Relaxed structures from a DFT study of these cases:
- (2,4-dimethylpentadienyl)(ethylcyclopentadienyl)ruthenium adsorbed on a full inhibitor layer of (dimethylamino)trimethylsilane (bound by SiMe3(NMe2) + H* → SiC3H9* + C2H7N; 2.8 per nm²) on amorphous SiO2 with 4.1 OH per nm²
- the reaction O-H* + Ru(EtCp)(dmpd) → O-Ru(EtCp)* + Hdmpd (Ru(EtCp)(dmpd) = (2,4-dimethylpentadienyl)(ethylcyclopentadienyl)ruthenium) at a full inhibitor layer of (dimethylamino)trimethylsilane (bound by SiMe3(NMe2) + H* → SiC3H9* + C2H7N; 2.8 per nm²) on amorphous SiO2 with 4.1 OH per nm²
- the reaction O-[C3H9Si]* + Ru(EtCp)(dmpd) → O-Ru(EtCp)* + [C3H9Si]dmpd (Ru(EtCp)(dmpd) = (2,4-dimethylpentadienyl)(ethylcyclopentadienyl)ruthenium) at a full inhibitor layer of (dimethylamino)trimethylsilane (bound by SiMe3(NMe2) + H* → SiC3H9* + C2H7N; 2.8 per nm²) on amorphous SiO2 with 4.1 OH per nm²
- (2,4-dimethylpentadienyl)(ethylcyclopentadienyl)ruthenium adsorbed on a full inhibitor layer of (dimethylamino)trimethylsilane (bound by SiMe3(NMe2) + H* → SiC3H9* + C2H7N; 2.8 per nm²), less one molecule per cell, on amorphous SiO2 with 4.1 OH per nm²
- the reaction O-H* + Ru(EtCp)(dmpd) → O-Ru(EtCp)* + Hdmpd (Ru(EtCp)(dmpd) = (2,4-dimethylpentadienyl)(ethylcyclopentadienyl)ruthenium) at a full inhibitor layer of (dimethylamino)trimethylsilane (bound by SiMe3(NMe2) + H* → SiC3H9* + C2H7N; 2.8 per nm²), less one molecule per cell, on amorphous SiO2 with 4.1 OH per nm²
- the reaction O-[C3H9Si]* + Ru(EtCp)(dmpd) → O-Ru(EtCp)* + [C3H9Si]dmpd (Ru(EtCp)(dmpd) = (2,4-dimethylpentadienyl)(ethylcyclopentadienyl)ruthenium) at a full inhibitor layer of (dimethylamino)trimethylsilane (bound by SiMe3(NMe2) + H* → SiC3H9* + C2H7N; 2.8 per nm²), less one molecule per cell, on amorphous SiO2 with 4.1 OH per nm²

They can include metastable forms and reference structures, such as a clean host or a free molecule. Learned potentials proposed many of the starting structures, and made any amorphous part.

A slab (C26H64O60RuSi33), relaxed in r2SCAN+rVV10 with the first 34 atoms held:
184
Lattice="12.0481 0 0 -0.1842 12.0409 0 0 0 32.5" pbc="T T F"
H 6.495 8.504 6
H 1.397 2.37 6.221
H 5.891 4.253 6.189
H 11.44 11.547 6.236
O 0.269 11.591 6.618
O 0.771 2.226 6.933
O 8.161 3.645 7.092
H 10.633 4.226 7.212
Si 6.606 3.958 7.436
Si 6.571 8.685 7.449
Si 0.771 0.764 7.654
O 7.192 10.182 7.744
H 2.94 4.14 7.884
Si 9.444 3.98 8.027
O 5.941 2.668 8.148
O 7.549 7.546 8.092
O 5.076 8.57 8.086
O 2.237 0.405 8.21
O 6.488 5.182 8.481
O 9.145 0.083 8.704
O 11.695 0.874 8.784
O 9.067 5.368 8.81
O 3.884 10.753 8.875
O 9.703 2.679 8.951
Si 7.654 6.183 8.968
Si 7.948 10.878 9.001
Si 3.326 0.06 9.347
Si 10.2 1.178 9.301
Si 4.285 9.267 9.312
O 8.806 9.659 9.647
O 2.968 8.441 9.835
O 6.863 11.426 10.101
O 5.329 9.28 10.562
O 2.308 11.819 10.685
Si 3.03 4.305 9.324
O 3.078 5.901 9.441
Si 5.361 2.507 9.648
O 4.473 1.157 9.66
O 4.379 3.728 10.002
O 1.793 3.638 10.134
O 7.42 6.387 10.593
Si 2.86 7.017 10.556
O 6.598 2.622 10.688
O 10.344 1.106 10.907
O 1.398 6.752 11.214
Si 9.15 9.474 11.236
O 10.612 10.086 11.484
O 11.769 3.268 11.588
O 4.11 7.044 11.599
Si 1.339 3.345 11.663
Si 7.083 11.507 11.7
O 9.082 3.194 11.788
O 9.018 7.969 11.798
Si 10.489 2.352 11.935
Si 7.619 2.461 11.921
Si 4.975 8.4 11.915
Si 1.967 0.331 12.097
O 7.944 0.885 12.053
Si 7.704 7.037 12.082
O 8.104 10.345 12.102
O 2.019 1.959 12.186
O 0.249 11.95 12.296
O 6.405 7.946 12.486
O 1.774 4.598 12.625
O 5.768 11.384 12.628
Si 1.201 6.129 12.703
Si 11.351 10.732 12.761
O 4.018 9.285 12.876
O 2.672 11.63 13.219
O 7.007 2.937 13.329
O 11.763 6.062 13.347
O 0.259 9.522 13.261
O 7.943 6.117 13.4
O 10.696 1.873 13.455
O 1.92 7.279 13.62
H 9.263 3.97 13.74
O 10.29 11.352 13.838
Si 3.339 10.326 13.91
Si 1.125 8.576 14.241
H 4.015 2.662 14.302
Si 5.824 11.486 14.268
H 4.615 4.325 14.364
Si 10.122 0.779 14.51
O 6.035 0.981 14.679
Si 7.221 2.092 14.717
O 9.077 4.139 14.671
H 6.185 7.704 14.696
O 8.587 1.221 14.788
O 2.273 9.537 14.84
O 7.055 10.654 14.836
H 1.598 0.957 14.87
Si 8.56 5.684 14.909
Si 11.468 6.471 14.916
O 4.462 10.89 14.902
C 4.155 3.526 14.954
O 9.902 6.605 15.075
H 9.324 9.324 15.142
H 3.163 3.874 15.255
O 0.057 7.947 15.268
H 1.18 2.479 15.648
C 5.995 8.132 15.677
H 4.961 8.486 15.709
C 1.476 1.444 15.84
O 10.818 0.825 15.947
O 0.193 5.47 15.932
O 6.809 2.967 15.998
H 3.222 6.347 16.034
Si 7.112 9.556 16.082
H -0.075 10.236 16.143
C 8.948 9.276 16.166
H 2.453 1.443 16.319
O 7.766 5.835 16.277
Si 5.21 3.176 16.448
H 6.118 7.324 16.392
H 2.496 7.868 16.564
H 9.279 8.328 16.577
H 9.421 10.1 16.711
Si 0.155 0.583 16.811
C 2.661 6.826 16.838
H 4.553 0.787 16.912
C 0.249 10.796 17.02
H 8.714 3.551 17.118
H 5.349 5.563 17.063
H 1.298 10.555 17.208
H 10.257 4.517 17.345
Si 1.081 5.942 17.27
H 6.257 11.454 17.422
H 7.712 1.005 17.48
C 4.686 1.708 17.48
H 2.121 3.723 17.575
C 5.181 4.623 17.582
C 6.368 10.385 17.602
H 9.335 1.604 17.728
H 3.306 6.829 17.721
C 9.355 4.105 17.79
H 5.364 9.996 17.792
H 0.089 8.104 17.907
H 11.707 10.428 17.864
H 3.76 1.923 18.02
H 4.233 4.663 18.118
C 8.522 1.075 18.209
H 5.459 1.539 18.235
C 1.501 4.382 18.186
H 11.01 6.79 18.235
H 5.983 4.495 18.32
C 0.014 7.086 18.293
H 8.839 0.049 18.417
H 11.424 2.262 18.441
Ru 8.084 5.762 18.406
H 8.662 8.555 18.392
C 11.933 1.302 18.508
H 0.61 3.827 18.464
H 6.027 7.892 18.467
H 6.954 10.271 18.515
H 0.831 1.447 19.034
C 6.823 7.459 19.048
C 8.203 7.798 19.002
H 11.307 0.64 19.111
H 2.053 4.609 19.104
C 9.263 3.944 19.174
H 0.315 7.097 19.344
C 8.047 1.733 19.46
H 11.061 5.074 19.622
H 4.599 6.009 19.716
H 6.377 0.423 19.834
C 8.351 2.99 19.829
C 8.907 6.964 19.934
C 6.658 6.41 20.004
C 10.423 4.316 20.069
H 11.024 3.418 20.242
H 9.958 7.021 20.165
H 5.617 3.763 20.343
C 7.223 0.868 20.366
C 5.343 5.912 20.507
C 7.94 6.117 20.55
H 7.824 0.026 20.729
H 8.002 3.297 20.813
C 5.327 4.505 21.087
H 10.101 4.661 21.053
H 6.844 1.419 21.228
H 8.132 5.376 21.308
H 5.043 6.625 21.287
H 4.328 4.256 21.446
H 6.01 4.416 21.935

A slab (C19H52O60RuSi33), relaxed in r2SCAN+rVV10 with the first 34 atoms held:
165
Lattice="12.0481 0 0 -0.1842 12.0409 0 0 0 32.5" pbc="T T F"
H 6.495 8.504 6
H 1.397 2.37 6.221
H 5.891 4.253 6.189
H 11.44 11.547 6.236
O 0.269 11.591 6.618
O 0.771 2.226 6.933
O 8.161 3.645 7.092
H 10.633 4.226 7.212
Si 6.606 3.958 7.436
Si 6.571 8.685 7.449
Si 0.771 0.764 7.654
O 7.192 10.182 7.744
H 2.94 4.14 7.884
Si 9.444 3.98 8.027
O 5.941 2.668 8.148
O 7.549 7.546 8.092
O 5.076 8.57 8.086
O 2.237 0.405 8.21
O 6.488 5.182 8.481
O 9.145 0.083 8.704
O 11.695 0.874 8.784
O 9.067 5.368 8.81
O 3.884 10.753 8.875
O 9.703 2.679 8.951
Si 7.654 6.183 8.968
Si 7.948 10.878 9.001
Si 3.326 0.06 9.347
Si 10.2 1.178 9.301
Si 4.285 9.267 9.312
O 8.806 9.659 9.647
O 2.968 8.441 9.835
O 6.863 11.426 10.101
O 5.329 9.28 10.562
O 2.308 11.819 10.685
Si 3.015 4.311 9.33
O 3.012 5.904 9.479
O 4.469 1.165 9.664
Si 5.356 2.518 9.652
O 4.378 3.746 9.991
O 1.798 3.62 10.15
O 7.358 6.451 10.537
Si 2.837 7.031 10.595
O 6.572 2.637 10.724
O 10.334 1.076 10.904
Si 9.199 9.499 11.222
O 1.389 6.781 11.302
O 10.656 10.112 11.489
O 11.768 3.231 11.577
O 4.12 7.044 11.602
Si 1.336 3.331 11.676
O 9.044 7.986 11.738
Si 7.103 11.487 11.709
O 9.082 3.173 11.773
Si 10.486 2.324 11.924
Si 7.615 2.458 11.939
Si 4.994 8.395 11.919
Si 7.712 7.08 11.991
Si 2.007 0.326 12.121
O 7.924 0.881 12.061
O 8.169 10.367 12.102
O 2.05 1.961 12.208
O 0.283 11.972 12.337
O 6.428 7.956 12.509
O 1.715 4.589 12.655
O 5.863 11.283 12.724
Si 1.156 6.123 12.781
Si 11.393 10.739 12.782
O 4.021 9.274 12.863
O 8.042 5.989 13.106
O 0.335 9.532 13.22
O 2.724 11.629 13.247
O 10.689 1.851 13.442
O 7.051 2.9 13.386
O 11.732 6.059 13.476
H 9.45 3.964 13.575
O 1.894 7.24 13.717
Si 3.377 10.302 13.929
O 10.349 11.341 13.895
H 4.174 2.909 14.171
H 4.902 4.527 14.237
Si 1.122 8.583 14.264
Si 5.916 11.375 14.366
Si 10.17 0.78 14.54
O 9.354 4.21 14.501
Si 8.553 5.643 14.631
Si 7.242 2.021 14.749
O 6.082 0.895 14.75
O 8.625 1.19 14.849
H 1.33 2.189 14.8
C 4.325 3.788 14.8
O 2.313 9.496 14.845
O 4.522 10.792 14.938
H 3.34 4.213 15.005
Si 11.322 6.589 14.993
O 9.729 6.735 15.041
O 7.135 10.562 15.006
O -0.04 8.063 15.255
H 1.175 11.411 15.451
O 7.397 5.61 15.696
C 1.149 2.499 15.834
H 0.558 3.416 15.804
O 10.884 0.92 15.962
O 6.814 2.947 16.018
H 9.578 9.028 16.003
H 2.935 6.283 16.135
O 11.959 5.701 16.191
H 2.121 2.731 16.267
H 6.69 7.678 16.279
Si 5.214 3.399 16.379
C 1.044 11.585 16.518
H 2.432 7.9 16.624
Si 7.402 10.042 16.574
Si 0.29 1.118 16.73
H 5.32 8.733 16.695
H 9.805 10.631 16.721
H 4.265 1.138 16.765
H 5.11 5.817 16.806
C 9.214 9.714 16.769
H 10.47 3.85 16.853
C 2.485 6.859 16.944
C 6.377 8.529 16.89
H 0.508 10.724 16.927
H 2.042 11.607 16.963
C 4.481 2.013 17.381
Ru 7.753 4.443 17.405
C 5.274 4.943 17.433
H 7.524 0.325 17.469
Si 0.832 6.209 17.501
C 9.781 4.049 17.658
H 9.393 9.252 17.745
C 6.871 11.414 17.729
H 5.788 11.554 17.704
H 9.808 6.294 17.839
H 3.171 6.833 17.794
H 11.568 8.304 17.824
H 3.56 2.326 17.878
H 6.469 8.223 17.938
H 1.586 3.917 18.139
H 6.143 5.236 18.089
H 5.189 1.716 18.159
H 8.996 2.014 18.19
H 4.467 4.853 18.167
C 9.454 5.343 18.203
C 9.007 3.077 18.389
C 12.018 1.385 18.541
C 0.004 7.574 18.475
C 1.089 4.754 18.63
H 11.455 2.288 18.768
H 7.15 11.173 18.759
H 11.463 0.528 18.933
H 0.146 4.393 19.042
H 0.78 8.106 19.034
H 0.919 1.434 19.082
C 8.495 5.153 19.244
H 11.321 7.208 19.197
C 8.215 3.739 19.372
H 1.716 5.072 19.469
H 8.034 5.938 19.828
H 6.942 2.154 19.97
C 7.326 3.092 20.382
H 6.458 3.731 20.572
H 8.913 2.153 21.527
C 8.062 2.815 21.695
H 8.444 3.742 22.129
H 7.402 2.345 22.426

A slab (C23H56O60RuSi32), relaxed in r2SCAN+rVV10 with the first 34 atoms held:
172
Lattice="12.0481 0 0 -0.1842 12.0409 0 0 0 30" pbc="T T F"
H 6.495 8.504 6
H 1.397 2.37 6.221
H 5.891 4.253 6.189
H 11.44 11.547 6.236
O 0.269 11.591 6.618
O 0.771 2.226 6.933
O 8.161 3.645 7.092
H 10.633 4.226 7.212
Si 6.606 3.958 7.436
Si 6.571 8.685 7.449
Si 0.771 0.764 7.654
O 7.192 10.182 7.744
H 2.94 4.14 7.884
Si 9.444 3.98 8.027
O 5.941 2.668 8.148
O 7.549 7.546 8.092
O 5.076 8.57 8.086
O 2.237 0.405 8.21
O 6.488 5.182 8.481
O 9.145 0.083 8.704
O 11.695 0.874 8.784
O 9.067 5.368 8.81
O 3.884 10.753 8.875
O 9.703 2.679 8.951
Si 7.654 6.183 8.968
Si 7.948 10.878 9.001
Si 3.326 0.06 9.346
Si 10.2 1.178 9.301
Si 4.285 9.267 9.312
O 8.806 9.659 9.647
O 2.968 8.441 9.835
O 6.863 11.426 10.101
O 5.329 9.28 10.562
O 2.308 11.819 10.685
Si 3.013 4.303 9.327
O 3.045 5.899 9.452
O 4.472 1.16 9.661
Si 5.356 2.515 9.657
O 4.372 3.738 9.99
O 1.793 3.622 10.148
O 7.283 6.454 10.513
Si 2.862 7.019 10.57
O 6.539 2.636 10.765
O 10.336 1.096 10.907
Si 9.209 9.478 11.213
O 1.417 6.777 11.261
O 10.689 10.01 11.51
O 11.736 3.272 11.555
O 4.139 7.039 11.585
O 9.042 3.184 11.742
Si 1.303 3.327 11.667
O 9.002 7.959 11.702
Si 7.111 11.475 11.719
Si 10.45 2.369 11.916
Si 7.664 7.079 11.94
Si 4.968 8.409 11.921
Si 7.603 2.46 11.968
Si 1.99 0.293 12.127
O 7.9 0.877 12.073
O 8.198 10.366 12.093
O 1.969 1.928 12.192
O 0.305 11.832 12.369
O 6.408 7.969 12.53
O 1.709 4.583 12.642
Si 1.181 6.131 12.736
Si 11.383 10.634 12.833
O 5.908 11.218 12.776
O 3.986 9.257 12.881
O 7.969 5.949 13.043
O 11.715 6.147 13.312
O 2.732 11.621 13.256
O 10.687 1.873 13.424
O 7.087 2.871 13.449
O 0.194 9.393 13.416
O 1.942 7.214 13.696
O 10.311 11.311 13.862
Si 3.342 10.285 13.958
Si 1.132 8.474 14.374
Si 5.919 11.325 14.422
Si 10.22 0.759 14.501
H 4.374 3.456 14.579
Si 8.326 6.181 14.617
H 5.291 4.962 14.681
O 9.694 7.05 14.701
O 6.09 0.851 14.804
O 8.673 1.135 14.84
H 1.799 1.76 14.78
Si 7.271 1.944 14.785
Si 11.222 6.541 14.837
H 6.637 7.607 14.781
O 2.266 9.501 14.891
O 4.509 10.747 14.956
H 0.875 3.234 15.128
O 7.107 10.522 15.136
C 4.679 4.261 15.254
O 7.094 6.958 15.328
O 8.688 4.821 15.403
O 0.109 7.756 15.407
C 1.403 2.39 15.579
H 3.773 4.79 15.56
H 8.023 4.171 15.716
O 11.341 5.269 15.825
O 11.044 0.875 15.861
H 10.498 4.785 15.867
H 2.263 2.79 16.119
O 7.046 2.908 16.067
H 9.296 8.652 16.32
H 9.951 10.285 16.46
H 1.34 11.312 16.634
Si 0.299 1.431 16.72
Si 5.624 3.586 16.71
Si 7.499 10.309 16.759
H 4.402 1.427 16.926
C 9.203 9.594 16.856
H 4.03 6.829 16.958
H 6.151 8.232 17.092
H 8.474 0.563 17.366
H 2.364 4.732 17.415
H 6.793 5.652 17.425
C 3.068 6.863 17.447
C 0.993 11.989 17.419
H 6.72 0.429 17.546
H 5.232 9.685 17.518
C 4.658 2.258 17.588
C 6.219 9.217 17.552
H 11.147 3.364 17.698
C 2.178 5.765 17.668
C 7.48 11.938 17.668
C 6.208 4.868 17.91
C 2.408 8.035 17.947
H 2.8 9.042 17.918
H 9.439 9.413 17.908
H 2.051 0.253 18.003
H 3.726 2.685 17.97
C 11.699 2.508 18.092
H 11.648 9.071 18.111
H 0.332 11.422 18.078
C 0.993 6.256 18.277
H 5.207 1.866 18.447
H 5.359 5.347 18.408
C 1.125 7.664 18.45
H 0.14 5.657 18.551
H 6.478 9.067 18.604
H 0.476 2.902 18.692
H 6.827 4.401 18.681
H 7.598 11.73 18.736
H 11.037 1.951 18.759
C 0.093 8.608 18.973
H 10.502 7.227 19.312
H 0.597 9.42 19.506
Ru 2.774 6.651 19.594
C 11.094 7.959 19.866
H 3.717 3.987 20.027
H 4.768 8.586 20.128
H 10.406 8.703 20.269
C 3.784 4.961 20.506
C 4.411 7.659 20.569
H 1.496 3.606 20.715
H 11.568 7.442 20.704
H 4.788 5.206 20.825
H 2.891 9.851 20.844
H 5.211 6.989 20.854
C 2.645 5.321 21.289
C 3.229 7.797 21.362
C 1.532 4.337 21.524
H 0.557 4.823 21.596
C 2.662 9.159 21.657
C 2.467 6.658 21.758
H 1.58 9.133 21.799
H 1.527 6.865 22.263
H 1.707 3.784 22.453
H 3.113 9.567 22.567

A slab (C23H56O60RuSi32), relaxed in r2SCAN+rVV10 with the first 34 atoms held:
172
Lattice="12.0481 0 0 -0.1842 12.0409 0 0 0 30" pbc="T T F"
H 6.495 8.504 6
H 1.397 2.37 6.221
H 5.891 4.253 6.189
H 11.44 11.547 6.236
O 0.269 11.591 6.618
O 0.771 2.226 6.933
O 8.161 3.645 7.092
H 10.633 4.226 7.212
Si 6.606 3.958 7.436
Si 6.571 8.685 7.449
Si 0.771 0.764 7.654
O 7.192 10.182 7.744
H 2.94 4.14 7.884
Si 9.444 3.98 8.027
O 5.941 2.668 8.148
O 7.549 7.546 8.092
O 5.076 8.57 8.086
O 2.237 0.405 8.21
O 6.488 5.182 8.481
O 9.145 0.083 8.704
O 11.695 0.874 8.784
O 9.067 5.368 8.81
O 3.884 10.753 8.875
O 9.703 2.679 8.951
Si 7.654 6.183 8.968
Si 7.948 10.878 9.001
Si 3.326 0.06 9.346
Si 10.2 1.178 9.301
Si 4.285 9.267 9.312
O 8.806 9.659 9.647
O 2.968 8.441 9.835
O 6.863 11.426 10.101
O 5.329 9.28 10.562
O 2.308 11.819 10.685
Si 3.015 4.304 9.326
O 3.051 5.9 9.448
O 4.473 1.159 9.661
Si 5.356 2.514 9.657
O 4.372 3.737 9.992
O 1.793 3.625 10.147
O 7.283 6.453 10.514
Si 2.865 7.018 10.566
O 6.54 2.636 10.763
O 10.334 1.095 10.907
Si 9.209 9.477 11.214
O 1.418 6.776 11.252
O 11.734 3.27 11.549
O 10.688 10.01 11.514
O 4.14 7.038 11.585
O 9.041 3.183 11.743
Si 1.301 3.327 11.665
O 9.001 7.958 11.703
Si 7.111 11.473 11.719
Si 10.449 2.369 11.915
Si 7.66 7.08 11.941
Si 4.966 8.41 11.921
Si 7.601 2.46 11.968
Si 1.989 0.293 12.127
O 7.896 0.876 12.075
O 8.2 10.366 12.094
O 1.969 1.929 12.189
O 0.303 11.835 12.368
O 6.407 7.974 12.53
O 1.7 4.584 12.642
Si 1.174 6.134 12.726
Si 11.382 10.637 12.835
O 5.909 11.211 12.778
O 3.981 9.258 12.878
O 7.956 5.952 13.05
O 11.704 6.16 13.289
O 2.727 11.619 13.258
O 10.689 1.876 13.424
O 7.082 2.872 13.447
O 0.194 9.398 13.42
O 1.936 7.212 13.69
O 10.314 11.316 13.87
Si 3.339 10.283 13.959
Si 1.128 8.47 14.374
Si 5.919 11.321 14.423
Si 10.22 0.765 14.504
H 4.366 3.446 14.557
Si 8.312 6.19 14.624
H 5.272 4.957 14.683
O 9.685 7.052 14.699
O 6.09 0.847 14.801
O 8.672 1.139 14.837
H 1.807 1.727 14.753
Si 7.268 1.944 14.782
Si 11.212 6.538 14.818
H 6.642 7.641 14.803
O 2.264 9.496 14.892
O 4.508 10.743 14.955
H 0.898 3.213 15.088
O 7.107 10.52 15.145
C 4.662 4.244 15.244
O 7.086 6.975 15.34
O 8.667 4.832 15.416
O 0.101 7.748 15.399
C 1.42 2.369 15.546
H 3.751 4.763 15.551
H 8.002 4.178 15.724
H 10.482 4.774 15.832
O 11.33 5.247 15.782
O 11.039 0.892 15.867
H 2.286 2.764 16.081
O 7.036 2.905 16.065
H 9.273 8.635 16.336
H 9.954 10.257 16.485
H 1.305 11.286 16.63
Si 0.314 1.434 16.707
Si 5.602 3.565 16.702
Si 7.501 10.318 16.769
H 4.371 1.408 16.914
H 3.942 6.79 16.895
C 9.193 9.576 16.875
H 2.117 4.809 17.159
H 6.189 8.233 17.201
H 8.504 0.569 17.346
H 6.685 5.674 17.431
C 2.982 6.861 17.384
H 5.202 9.689 17.41
C 0.994 11.987 17.41
H 6.751 0.455 17.548
C 2.018 5.823 17.516
C 4.638 2.235 17.575
C 6.194 9.26 17.569
H 11.204 3.393 17.689
C 7.507 11.955 17.663
C 6.152 4.851 17.91
H 9.423 9.386 17.928
H 2.074 0.243 17.963
H 3.716 2.675 17.966
C 2.437 8.029 18.013
C 11.762 2.539 18.079
H 2.908 9.001 18.057
H 0.34 11.45 18.099
C 0.89 6.338 18.213
H 11.73 9.212 18.278
H 5.189 1.837 18.43
H 5.28 5.271 18.423
H -0.007 5.783 18.438
C 1.136 7.712 18.518
H 0.565 2.938 18.638
H 6.372 9.226 18.648
H 6.806 4.407 18.666
H 7.637 11.756 18.731
H 11.121 2 18.782
C 0.173 8.691 19.108
Ru 2.676 6.473 19.531
H 10.543 7.358 19.453
H 0.735 9.453 19.656
H 5.236 7.64 19.905
H 2.72 3.652 19.99
C 11.161 8.069 20.005
C 3.143 4.555 20.427
C 4.611 6.905 20.406
H 10.499 8.834 20.414
H 4.193 4.452 20.668
H 5.15 6.014 20.698
H 3.923 9.481 20.665
H 0.541 4.047 20.808
H 11.623 7.535 20.837
C 3.575 7.442 21.226
C 2.24 5.274 21.269
C 3.49 8.92 21.495
C 0.896 4.69 21.614
H 2.461 9.253 21.642
C 2.515 6.61 21.697
H 0.144 5.459 21.798
H 1.719 7.109 22.244
H 4.061 9.175 22.394
H 0.976 4.072 22.514

A slab (C23H56O60RuSi32), relaxed in r2SCAN+rVV10 with the first 34 atoms held:
172
Lattice="12.0481 0 0 -0.1842 12.0409 0 0 0 30" pbc="T T F"
H 6.495 8.504 6
H 1.397 2.37 6.221
H 5.891 4.253 6.189
H 11.44 11.547 6.236
O 0.269 11.591 6.618
O 0.771 2.226 6.933
O 8.161 3.645 7.092
H 10.633 4.226 7.212
Si 6.606 3.958 7.436
Si 6.571 8.685 7.449
Si 0.771 0.764 7.654
O 7.192 10.182 7.744
H 2.94 4.14 7.884
Si 9.444 3.98 8.027
O 5.941 2.668 8.148
O 7.549 7.546 8.092
O 5.076 8.57 8.086
O 2.237 0.405 8.21
O 6.488 5.182 8.481
O 9.145 0.083 8.704
O 11.695 0.874 8.784
O 9.067 5.368 8.81
O 3.884 10.753 8.875
O 9.703 2.679 8.951
Si 7.654 6.183 8.968
Si 7.948 10.878 9.001
Si 3.326 0.06 9.346
Si 10.2 1.178 9.301
Si 4.285 9.267 9.312
O 8.806 9.659 9.647
O 2.968 8.441 9.835
O 6.863 11.426 10.101
O 5.329 9.28 10.562
O 2.308 11.819 10.685
Si 3.014 4.304 9.326
O 3.048 5.899 9.449
O 4.472 1.159 9.661
Si 5.356 2.514 9.657
O 4.372 3.738 9.991
O 1.794 3.623 10.148
O 7.283 6.453 10.514
Si 2.864 7.019 10.567
O 6.539 2.636 10.763
O 10.334 1.096 10.907
Si 9.209 9.477 11.214
O 1.418 6.776 11.255
O 11.734 3.272 11.549
O 10.688 10.01 11.514
O 4.14 7.038 11.585
O 9.04 3.184 11.742
Si 1.301 3.327 11.665
O 9.001 7.959 11.703
Si 7.112 11.474 11.719
Si 10.449 2.371 11.915
Si 7.662 7.08 11.941
Si 4.967 8.41 11.92
Si 7.601 2.46 11.968
Si 1.989 0.293 12.127
O 7.897 0.877 12.074
O 8.2 10.366 12.093
O 1.968 1.928 12.191
O 0.303 11.833 12.368
O 6.407 7.972 12.53
O 1.702 4.584 12.642
Si 1.176 6.133 12.729
Si 11.382 10.637 12.836
O 5.91 11.212 12.779
O 3.983 9.257 12.879
O 7.961 5.951 13.048
O 11.707 6.157 13.295
O 2.729 11.619 13.257
O 10.688 1.878 13.423
O 7.081 2.871 13.447
O 0.191 9.397 13.422
O 1.937 7.213 13.692
O 10.313 11.317 13.869
Si 3.34 10.283 13.959
Si 1.128 8.471 14.375
Si 5.92 11.321 14.423
Si 10.22 0.767 14.503
H 4.355 3.457 14.571
Si 8.317 6.183 14.622
H 5.258 4.97 14.703
O 9.688 7.047 14.702
O 6.09 0.847 14.803
O 8.672 1.141 14.839
H 1.832 1.741 14.774
Si 7.267 1.944 14.783
Si 11.216 6.537 14.825
H 6.637 7.622 14.801
O 2.266 9.496 14.892
O 4.509 10.742 14.955
H 0.901 3.215 15.103
O 7.109 10.52 15.144
C 4.654 4.25 15.262
O 7.089 6.962 15.339
O 8.675 4.823 15.409
O 0.103 7.748 15.403
C 1.426 2.375 15.565
H 3.745 4.764 15.581
H 8.008 4.173 15.721
H 10.491 4.77 15.839
O 11.337 5.249 15.792
O 11.041 0.894 15.864
H 2.279 2.778 16.114
O 7.035 2.906 16.065
H 9.298 8.665 16.29
H 9.963 10.285 16.514
H 1.31 11.282 16.607
Si 0.315 1.426 16.71
Si 5.604 3.565 16.71
Si 7.505 10.314 16.766
H 4.377 1.406 16.924
H 3.901 6.822 16.902
C 9.203 9.584 16.867
H 2.06 4.855 17.166
H 6.217 8.215 17.197
H 8.486 0.573 17.347
H 6.707 5.664 17.435
C 2.949 6.896 17.406
H 5.211 9.658 17.403
C 0.992 11.969 17.396
C 1.977 5.866 17.538
H 6.735 0.436 17.557
C 4.645 2.233 17.585
C 6.209 9.241 17.564
H 11.266 3.411 17.709
C 7.498 11.948 17.666
C 6.158 4.852 17.915
H 9.422 9.352 17.914
H 2.067 0.218 17.961
H 3.724 2.672 17.98
C 11.759 2.515 18.092
C 2.423 8.061 18.056
H 2.903 9.028 18.107
H 0.334 11.419 18.071
C 0.863 6.383 18.256
H 5.2 1.835 18.438
H 5.285 5.287 18.413
H 11.692 9.231 18.383
H -0.036 5.834 18.487
C 1.126 7.75 18.575
H 6.385 9.211 18.643
H 11.059 1.987 18.744
H 0.554 2.847 18.705
H 6.797 4.407 18.684
H 7.636 11.748 18.733
C 0.183 8.729 19.196
Ru 2.671 6.485 19.55
H 10.591 7.38 19.654
H 0.764 9.506 19.702
H 5.233 7.648 19.916
H 2.721 3.657 19.954
C 11.224 8.114 20.157
C 3.149 4.551 20.403
C 4.615 6.902 20.408
H 4.201 4.442 20.63
H 10.571 8.879 20.58
H 5.16 6.007 20.677
H 3.928 9.473 20.729
H 0.552 4.033 20.807
H 11.736 7.607 20.977
C 2.256 5.253 21.27
C 3.59 7.422 21.252
C 0.917 4.663 21.62
C 3.507 8.894 21.553
C 2.537 6.579 21.722
H 2.48 9.222 21.721
H 0.167 5.429 21.824
H 1.749 7.067 22.291
H 4.091 9.13 22.449
H 1.006 4.029 22.508
